Relaxed surfaces of V9S16 (C2/m)

Miller indices refer to the conventional cell with roughly a = 39.9 Å, b = 3.4 Å, c = 8.5 Å, beta = 104.4°. A slab's termination, or an adsorbate's site, needn't be the most stable one. Unless it was free, the lattice is the bulk crystal's, which may come from another functional.

A (20-1) slab with S2 beyond the crystal's formula (S66V36, net moment 48 μB), relaxed in r2SCAN:
102
Lattice="3.3953 0 0 0 39.1715 0 0 0 34.1025" pbc="T T F"
S 0 29.73 6.864
S 1.698 27.22 8.336
S 0 7.877 8.6
V 0 28.804 8.658
S 1.698 5.164 9.595
S 0 24.588 9.597
V 1.698 8.96 9.768
S 1.698 30.182 9.793
S 0 10.618 10.316
V 1.698 25.901 10.528
V 0 6.398 10.6
S 0 2.524 10.659
S 1.698 22.087 10.908
S 0 27.507 11.005
V 1.698 3.873 11.617
V 0 29.78 11.608
S 1.698 7.914 11.666
V 0 23.496 11.764
S 1.698 39.105 11.784
S 0 32.076 12.017
V 1.698 10.513 12.202
S 0 19.629 12.206
S 1.698 12.747 12.541
S 0 5.313 12.583
S 1.698 25.054 12.587
V 0 1.348 12.697
V 1.698 21.1 13.041
S 0 36.55 12.952
S 1.698 29.277 13.197
S 1.698 17.16 13.466
V 1.698 31.5 13.522
S 1.698 2.77 13.634
S 0 9.932 13.719
V 1.698 38.011 13.833
S 0 22.584 13.869
V 0 12.19 14.1
S 1.698 33.996 14.131
V 0 18.658 14.299
S 0 14.646 14.683
S 0 0.24 14.75
V 0 35.536 15.006
S 1.698 20.089 15.154
S 0 31.379 15.388
V 1.698 16.205 15.539
S 1.698 12.033 15.948
S 1.698 36.876 15.914
V 1.698 33.089 16.197
S 0 17.558 16.414
S 1.698 28.47 16.418
V 0 13.746 16.757
S 0 9.142 16.959
S 0 34.346 17.143
V 0 29.743 17.346
S 1.698 15.018 17.685
S 0 25.931 17.688
V 1.698 10.4 17.906
S 1.698 6.613 18.189
S 1.698 31.456 18.155
V 1.698 27.284 18.564
S 0 12.11 18.714
S 1.698 23.4 18.949
V 0 7.953 19.096
S 0 4.077 19.352
S 0 28.842 19.42
V 0 24.83 19.804
S 1.698 9.493 19.972
V 0 31.299 20.002
S 0 20.905 20.234
V 1.698 5.477 20.27
S 0 33.556 20.383
S 1.698 1.547 20.469
V 1.698 11.989 20.58
S 1.698 26.329 20.636
S 1.698 14.211 20.906
V 1.698 22.389 21.062
S 0 6.939 21.151
V 0 2.97 21.405
S 1.698 18.434 21.515
S 0 38.176 21.52
S 1.698 30.741 21.561
S 0 23.86 21.897
V 1.698 32.976 21.901
S 0 11.412 22.085
S 1.698 4.383 22.318
V 0 19.993 22.339
S 1.698 35.575 22.436
V 1.698 0.444 22.485
V 0 13.709 22.495
S 0 15.982 23.097
S 1.698 21.402 23.194
S 0 1.794 23.444
V 0 37.091 23.502
V 1.698 17.588 23.575
S 0 32.87 23.787
S 1.698 13.307 24.309
V 1.698 34.529 24.334
S 0 18.9 24.505
S 1.698 38.325 24.507
V 0 14.685 25.444
S 0 35.611 25.503
S 1.698 16.269 25.766
S 0 13.759 27.239

A (20-1) slab with S2 beyond the crystal's formula (S34V18, net moment 22 μB), relaxed in r2SCAN:
52
Lattice="3.3953 0 0 1.6977 19.5857 0 0 0 34.1025" pbc="T T F"
S 1.698 10.34 7.14
S 3.395 7.805 8.557
V 1.698 9.378 8.913
S 1.698 5.172 9.736
S 3.395 10.731 10.073
V 3.395 6.446 10.727
S 3.395 2.602 10.908
S 1.698 8.036 11.258
V 1.698 3.969 11.834
V 1.698 10.313 11.886
S 1.698 0.067 12.083
S 1.698 12.608 12.3
S 3.395 5.485 12.736
V 3.395 1.501 12.983
S 1.698 17.111 13.249
S 3.395 9.808 13.47
V 3.395 12.031 13.805
S 1.698 2.942 13.886
V 3.395 18.584 14.13
S 3.395 14.541 14.412
S 3.395 0.392 15.045
V 1.698 16.086 15.292
S 1.698 11.915 15.668
S 3.395 17.419 16.205
V 3.395 13.626 16.475
S 3.395 9.024 16.679
S 1.698 14.879 17.424
V 1.698 10.277 17.627
S 1.698 6.484 17.897
S 3.395 11.988 18.434
V 3.395 7.817 18.811
S 3.395 3.925 19.057
S 1.698 9.362 19.69
V 1.698 5.319 19.972
S 1.698 1.376 20.216
V 1.698 11.872 20.297
S 1.698 14.095 20.632
S 3.395 6.792 20.853
V 3.395 2.816 21.119
S 1.698 18.418 21.366
S 3.395 11.295 21.803
S 1.698 4.25 22.02
V 3.395 13.59 22.217
V 1.698 0.348 22.269
S 3.395 15.868 22.844
S 3.395 1.715 23.194
V 1.698 17.457 23.375
S 1.698 13.172 24.03
S 3.395 18.731 24.366
V 3.395 14.525 25.189
S 1.698 16.098 25.546
S 3.395 13.563 26.963

A (20-1) slab with S20V7 beyond the crystal's formula (S68V34, net moment 42 μB), relaxed in r2SCAN:
102
Lattice="6.7907 0 0 1.6977 19.5857 0 0 0 34.1025" pbc="T T F"
S 5.022 10.36 7.139
S 1.673 8.872 8.045
S 3.331 7.724 8.482
S 6.804 7.753 8.507
V 5.023 9.453 8.962
S 1.687 5.136 9.829
S 5.084 5.309 9.907
S 6.723 10.793 10.098
S 3.476 10.714 10.213
V 3.235 6.521 10.833
V 6.932 6.496 10.86
S 3.396 2.646 11.034
S 6.778 2.669 11.059
S 5.107 8.059 11.198
S 1.682 8.091 11.367
V 1.601 10.432 11.789
V 5.244 10.456 11.769
V 1.729 3.999 11.989
V 5.057 4.021 11.951
S 1.694 0.146 12.231
S 5.088 0.124 12.22
S 1.704 12.713 12.306
S 5.095 12.717 12.366
S 6.797 5.542 12.841
S 3.381 5.566 12.843
V 3.412 1.543 13.143
V 6.767 1.555 13.13
S 3.402 9.894 13.385
S 1.695 17.181 13.366
S 5.089 17.181 13.362
S 6.793 9.881 13.457
V 3.381 12.042 13.804
V 6.814 12.113 13.82
S 1.697 2.995 14.032
S 5.084 3.029 14.02
V 3.389 18.629 14.267
V 6.79 18.633 14.277
S 3.391 14.603 14.477
S 6.796 14.598 14.481
S 3.395 0.448 15.191
S 6.783 0.45 15.186
V 1.697 16.123 15.398
V 5.092 16.125 15.387
S 1.706 11.948 15.67
S 5.086 11.948 15.668
S 3.396 17.452 16.325
S 6.787 17.45 16.329
V 3.391 13.648 16.512
V 6.796 13.645 16.526
S 3.395 9.022 16.6
S 6.791 9.028 16.614
S 1.698 14.881 17.503
S 5.093 14.876 17.488
V 1.702 10.256 17.59
V 5.087 10.258 17.576
S 1.697 6.451 17.778
S 5.097 6.453 17.774
S 3.387 11.955 18.433
S 6.798 11.955 18.435
V 3.396 7.78 18.705
V 6.792 7.778 18.715
S 3.403 3.868 18.916
S 6.791 3.87 18.911
S 1.702 9.3 19.625
S 5.088 9.305 19.622
V 1.704 5.274 19.836
V 5.094 5.27 19.826
S 1.698 1.322 20.07
S 5.102 1.288 20.083
V 5.07 11.79 20.282
V 1.712 11.861 20.299
S 5.09 14.022 20.645
S 3.398 6.722 20.736
S 6.794 6.722 20.741
S 1.691 14.009 20.718
V 3.419 2.762 20.973
V 6.774 2.774 20.959
S 1.712 18.337 21.26
S 5.087 18.361 21.261
S 6.788 11.186 21.737
S 3.389 11.19 21.796
S 1.702 4.171 21.871
S 5.098 4.193 21.883
V 1.666 0.318 22.114
V 5.129 0.296 22.152
V 6.639 13.447 22.333
V 3.492 13.471 22.313
S 3.411 15.812 22.736
S 6.777 15.844 22.904
S 3.408 1.648 23.043
S 6.79 1.672 23.068
V 4.952 17.407 23.242
V 1.858 17.382 23.269
S 1.617 13.189 23.89
S 5.161 13.11 24.005
S 6.8 18.594 24.196
S 3.406 18.767 24.273
V 6.861 14.45 25.141
S 1.762 16.179 25.621
S 5.08 16.15 25.596
S 3.42 15.031 26.058
S 6.861 13.543 26.964
